Relaxed crystal structures

SbTeCl (P63mc), relaxed in r2SCAN+rVV10:
{"group": "P6_3mc", "cell": {"a": 4.148, "c": 12.563}, "sites": [["Sb", "2b", "2/3", "1/3", 0.1315], ["Te", "2b", "1/3", "2/3", 0.2681], ["Cl", "2a", 0, 0, -0.0022]]}

CuPtTe2Cl (P3m1), relaxed in r2SCAN+rVV10:
{"group": "P3m1", "cell": {"a": 3.928, "c": 9.045}, "sites": [["Pt", "1a", 0, 0, 0], ["Te", "1b", "1/3", "2/3", 0.1548], ["Te", "1c", "2/3", "1/3", 0.8414], ["Cu", "1b", "1/3", "2/3", 0.4339], ["Cl", "1a", 0, 0, 0.5052]]}

NbTeCl (R3m), relaxed in r2SCAN+rVV10:
{"group": "R3m", "cell": {"a": 3.458, "c": 20.549}, "sites": [["Nb", "3a", 0, 0, 0], ["Te", "3a", "1/3", "2/3", 0.0922], ["Cl", "3a", "1/3", "2/3", 0.9222]]}

TaTeI (R3m), relaxed in r2SCAN:
{"group": "R3m", "cell": {"a": 3.665, "c": 22.33}, "sites": [["Ta", "3a", 0, 0, 0], ["Te", "3a", "1/3", "2/3", 0.0808], ["I", "3a", "1/3", "2/3", 0.9156]]}

AsTeCl (P63mc), relaxed in HSE06+D3:
{"group": "P6_3mc", "cell": {"a": 3.84, "c": 11.911}, "sites": [["As", "2b", "2/3", "1/3", 0.1365], ["Te", "2b", "1/3", "2/3", 0.269], ["Cl", "2a", 0, 0, -0.0017]]}

AsTeCl (P63mc), relaxed in vdW-DF-cx:
{"group": "P6_3mc", "cell": {"a": 3.873, "c": 12.179}, "sites": [["As", "2b", "2/3", "1/3", 0.136], ["Te", "2b", "1/3", "2/3", 0.2687], ["Cl", "2a", 0, 0, 0.0009]]}
